Relaxed structures: P-43m Cu3TaS4(110) on F-43m BN(110)

2 cells of Cu3TaS4(110) on 9 of BN(110), with [1-10] along [1-1-4]; the film is strained by −0.6% and −0.6% in the plane and +0.7% along its normal. The learned potential PET-MAD placed the film on the substrate, for up to three pairs of terminations. DFT then relaxed up to 6 Å on each side of the interface, with the rest of the substrate held and the rest of the film rigid, and the same atoms of each slab alone.

The interface (99 B, 30 Cu, 99 N, 40 S and 10 Ta atoms), relaxed in r2SCAN+rVV10:
278
Lattice="2.5531 7.2211 0 -10.2122 3.6106 0 0 0 48" pbc="T T F"
N -6.383 2.765 7.156
N -3.83 2.765 7.156
N -1.277 2.765 7.156
N -8.936 6.375 7.156
N -6.383 6.375 7.156
N -3.83 6.375 7.156
N -1.277 6.375 7.156
N 1.276 6.375 7.156
N -6.383 9.986 7.156
B -7.66 3.421 7.375
B -5.107 3.421 7.375
B -2.554 3.421 7.375
B 0 3.421 7.375
B -7.66 7.031 7.375
B -5.107 7.031 7.375
B -2.554 7.031 7.375
B -0.001 7.031 7.375
B -7.66 10.642 7.375
N -2.553 0.923 8.396
N 0 0.923 8.396
B -3.83 1.801 8.378
B -1.277 1.801 8.378
N -7.66 4.534 8.396
N -5.106 4.534 8.396
N -2.553 4.534 8.396
N 0 4.534 8.396
B -8.936 5.412 8.378
B -6.383 5.412 8.378
B -3.83 5.412 8.378
B -1.277 5.412 8.378
B 1.276 5.412 8.378
N -7.66 8.144 8.396
N -5.106 8.144 8.396
N -2.553 8.144 8.396
B -6.383 9.022 8.378
B -3.83 9.022 8.378
N -6.383 2.706 9.703
N -3.83 2.706 9.703
N -1.277 2.706 9.703
B -7.659 3.607 9.72
B -5.106 3.607 9.72
B -2.553 3.607 9.72
B 0 3.607 9.72
N -8.936 6.317 9.703
N -6.383 6.317 9.703
N -3.83 6.317 9.703
N -1.277 6.317 9.703
N 1.276 6.317 9.703
B -7.659 7.217 9.72
B -5.106 7.217 9.72
B -2.553 7.217 9.72
B 0 7.217 9.72
N -6.383 9.928 9.703
B -7.659 10.828 9.72
N -2.553 0.903 10.972
N 0 0.903 10.972
B -3.83 1.805 10.972
B -1.276 1.805 10.972
N -7.659 4.513 10.972
N -5.106 4.513 10.972
N -2.553 4.513 10.972
N 0 4.513 10.972
B -8.936 5.416 10.972
B -6.383 5.416 10.972
B -3.83 5.416 10.972
B -1.277 5.416 10.972
B 1.277 5.416 10.972
N -7.659 8.124 10.972
N -5.106 8.124 10.972
N -2.553 8.124 10.972
B -6.383 9.026 10.972
B -3.83 9.026 10.972
B 0 0 12.248
N -6.383 2.708 12.248
N -3.83 2.708 12.248
N -1.277 2.708 12.248
B -7.659 3.611 12.248
B -5.106 3.611 12.248
B -2.553 3.611 12.248
B 0 3.611 12.248
N -8.936 6.319 12.248
N -6.383 6.319 12.248
N -3.83 6.319 12.248
N -1.276 6.319 12.248
N 1.277 6.319 12.248
B -7.659 7.221 12.248
B -5.106 7.221 12.248
B -2.553 7.221 12.248
B 0 7.221 12.248
N -6.383 9.929 12.248
N -2.553 0.903 13.525
N 0 0.903 13.525
B -3.83 1.805 13.525
B -1.276 1.805 13.525
N -7.659 4.513 13.525
N -5.106 4.513 13.525
N -2.553 4.513 13.525
N 0 4.513 13.525
B -8.936 5.416 13.525
B -6.383 5.416 13.525
B -3.83 5.416 13.525
B -1.277 5.416 13.525
B 1.277 5.416 13.525
N -7.659 8.124 13.525
N -5.106 8.124 13.525
N -2.553 8.124 13.525
B -6.383 9.026 13.525
B -3.83 9.026 13.525
B 0 0 14.801
N -6.383 2.708 14.801
N -3.83 2.708 14.801
N -1.277 2.708 14.801
B -7.659 3.611 14.801
B -5.106 3.611 14.801
B -2.553 3.611 14.801
B 0 3.611 14.801
N -8.936 6.319 14.801
N -6.383 6.319 14.801
N -3.83 6.319 14.801
N -1.276 6.319 14.801
N 1.277 6.319 14.801
B -7.659 7.221 14.801
B -5.106 7.221 14.801
B -2.553 7.221 14.801
B 0 7.221 14.801
N -6.383 9.929 14.801
N -2.553 0.903 16.078
N 0 0.903 16.078
B -3.83 1.805 16.078
B -1.276 1.805 16.078
N -7.659 4.513 16.078
N -5.106 4.513 16.078
N -2.553 4.513 16.078
N 0 4.513 16.078
B -8.936 5.416 16.078
B -6.383 5.416 16.078
B -3.83 5.416 16.078
B -1.277 5.416 16.078
B 1.277 5.416 16.078
N -7.659 8.124 16.078
N -5.106 8.124 16.078
N -2.553 8.124 16.078
B -6.383 9.026 16.078
B -3.83 9.026 16.078
N -6.385 2.704 17.344
N -1.276 2.7 17.346
B -7.657 3.601 17.341
B -2.558 3.596 17.334
B -0.004 3.598 17.325
N -1.279 6.318 17.343
N 1.279 6.323 17.339
B -7.654 7.212 17.329
B -5.113 7.21 17.337
B -2.552 7.216 17.335
B 0.006 7.217 17.337
N -6.377 9.927 17.348
N -3.831 2.705 17.351
B -10.206 3.608 17.358
B -5.111 3.606 17.37
N -8.933 6.309 17.357
N -6.385 6.306 17.351
N -3.834 6.313 17.36
N -0.012 4.543 18.621
N -5.104 8.12 18.638
N -2.55 8.135 18.64
N -7.659 8.159 18.623
N -2.549 0.907 18.66
N 0.003 0.917 18.675
B -3.822 1.801 18.682
B -1.271 1.786 18.678
N -7.656 4.52 18.686
N -5.105 4.522 18.69
N -2.567 4.531 18.656
B -8.933 5.384 18.667
B -6.373 5.393 18.692
B -3.84 5.394 18.669
B -1.293 5.413 18.658
B 1.272 5.425 18.654
B -6.384 9.029 18.673
B -3.833 9.013 18.662
B -0.024 3.478 19.643
B -7.67 3.364 19.707
B -2.566 3.42 19.697
B 0.004 7.015 19.691
B -7.63 7.105 19.651
B -5.108 7.061 19.7
B -2.532 7.071 19.679
N -6.413 2.679 19.868
N -3.812 2.715 19.901
N -1.268 2.795 19.867
B -5.135 3.453 19.921
N 1.253 6.323 19.877
N -8.921 6.446 19.873
N -6.383 6.408 19.897
N -1.287 6.37 19.897
N -6.393 9.938 19.902
B -7.676 10.686 19.858
N -3.803 6.394 19.976
Cu -3.307 5.251 21.73
Cu -8.676 5.979 21.717
S -0.237 0.929 21.776
S -5.308 4.257 21.787
Ta -4.029 3.008 23.311
S -2.017 4.186 23.347
S -1.093 7.967 23.266
Cu -1.596 1.72 23.472
S -7.508 6.024 23.594
Cu -6.587 3.878 23.707
Ta -9.204 4.407 23.665
S -5.761 9.552 23.804
S -5.096 3.326 25.338
Cu -3.193 4.625 25.335
Cu -2.086 8.257 25.348
S -0.372 1.346 25.447
S 1.029 5.024 25.527
Cu -8.735 6.378 25.529
S -3.981 6.867 25.488
Cu -7.268 9.952 25.542
S -2.163 4.164 27.395
Cu -0.228 5.483 27.398
S -7.27 5.969 27.395
Ta -2.778 6.388 27.394
Cu -5.334 7.288 27.398
S -0.902 7.729 27.394
Ta -7.884 8.193 27.394
S -6.008 9.535 27.394
Cu -3.408 4.58 29.333
S 1.085 5.026 29.286
Cu -8.514 6.385 29.333
S -4.021 6.831 29.286
Cu -2.13 8.19 29.334
Cu -7.237 9.996 29.334
S -0.193 1.414 29.382
S -5.299 3.219 29.382
Cu -1.504 1.872 31.277
Ta -4.054 2.777 31.273
Cu -6.611 3.677 31.277
S -2.178 4.119 31.273
Ta -9.16 4.583 31.273
S -7.284 5.924 31.273
S -0.887 7.774 31.274
S -5.993 9.58 31.274
S -0.191 1.415 33.165
S -5.297 3.221 33.165
Cu -3.407 4.58 33.212
Cu -8.513 6.385 33.212
Cu -2.132 8.191 33.212
Cu -7.238 9.996 33.212
S 1.083 5.024 33.261
S -4.023 6.83 33.261
S -2.163 4.164 35.153
Cu -0.228 5.483 35.156
S -7.27 5.969 35.153
Ta -2.778 6.388 35.152
Cu -5.334 7.288 35.156
S -0.902 7.729 35.152
Ta -7.884 8.193 35.152
S -6.008 9.535 35.152
Cu -3.488 4.546 37.038
S 1.072 5.025 37.031
Cu -8.594 6.352 37.038
S -4.034 6.83 37.031
Cu -2.079 8.156 37.118
Cu -7.185 9.961 37.118
S -0.211 1.361 37.171
S -5.317 3.167 37.171
S -2.17 4.177 38.896
S -7.276 5.982 38.896
Cu -1.496 1.95 39.002
Cu -6.602 3.755 39.002
S -0.84 7.83 39.041
S -5.947 9.635 39.041
Ta -4.075 2.782 39.084
Ta -9.181 4.587 39.084
Cu -3.578 4.881 40.451
Cu -8.684 6.686 40.451
S -0.191 1.781 40.909
S -5.297 3.586 40.909

The strained slab of P-43m Cu3TaS4(110) alone (30 Cu, 40 S and 10 Ta atoms), relaxed in r2SCAN+rVV10:
80
Lattice="2.5531 7.2211 0 -10.2122 3.6106 0 0 0 33.6" pbc="T T F"
S -0.105 1.753 7.157
S -5.206 3.575 7.159
Cu -3.466 4.864 7.575
Cu -8.579 6.659 7.564
Ta -3.999 2.802 9.001
Ta -9.105 4.604 9.001
S -0.777 7.84 9.014
S -5.874 9.646 9.019
Cu -1.424 1.957 9.067
Cu -6.526 3.774 9.07
S -2.09 4.19 9.171
S -7.203 6.002 9.167
S -0.141 1.382 10.917
S -5.245 3.19 10.918
Cu -2.011 8.18 10.947
Cu -7.115 9.984 10.949
Cu -3.402 4.559 11.033
S 1.148 5.037 11.04
Cu -8.513 6.366 11.032
S -3.958 6.842 11.04
S -2.085 4.179 12.924
Cu -0.15 5.498 12.926
S -7.191 5.984 12.924
Ta -2.699 6.403 12.922
Cu -5.256 7.303 12.926
S -0.823 7.745 12.922
Ta -7.806 8.208 12.922
S -5.93 9.55 12.922
S 1.164 5.041 14.815
S -3.942 6.846 14.815
S -0.115 1.429 14.911
S -5.221 3.234 14.911
Cu -3.33 4.595 14.861
Cu -8.436 6.4 14.861
Cu -2.052 8.205 14.862
Cu -7.158 10.011 14.862
Cu -1.426 1.887 16.805
Ta -3.976 2.792 16.801
Cu -6.532 3.692 16.805
S -2.1 4.134 16.801
Ta -9.082 4.598 16.801
S -7.206 5.939 16.801
S -0.809 7.789 16.803
S -5.915 9.595 16.803
S -0.113 1.43 18.694
S -5.219 3.236 18.694
Cu -3.329 4.595 18.741
Cu -8.435 6.4 18.741
Cu -2.053 8.206 18.74
Cu -7.16 10.011 18.74
S 1.162 5.039 18.79
S -3.944 6.845 18.79
S -2.085 4.179 20.682
Cu -0.15 5.498 20.684
S -7.191 5.984 20.682
Ta -2.699 6.403 20.68
Cu -5.256 7.303 20.684
S -0.823 7.745 20.68
Ta -7.806 8.208 20.68
S -5.93 9.55 20.68
Cu -3.41 4.561 22.567
S 1.15 5.04 22.56
Cu -8.516 6.367 22.567
S -3.956 6.845 22.56
Cu -2.001 8.171 22.646
Cu -7.107 9.977 22.646
S -0.132 1.376 22.7
S -5.239 3.182 22.7
S -2.091 4.192 24.425
S -7.197 5.997 24.425
Cu -1.417 1.965 24.53
Cu -6.524 3.771 24.53
Ta -3.997 2.797 24.613
Ta -9.103 4.602 24.613
S -0.762 7.845 24.569
S -5.868 9.651 24.569
Cu -3.5 4.896 25.98
Cu -8.606 6.701 25.98
S -0.112 1.796 26.437
S -5.219 3.601 26.437
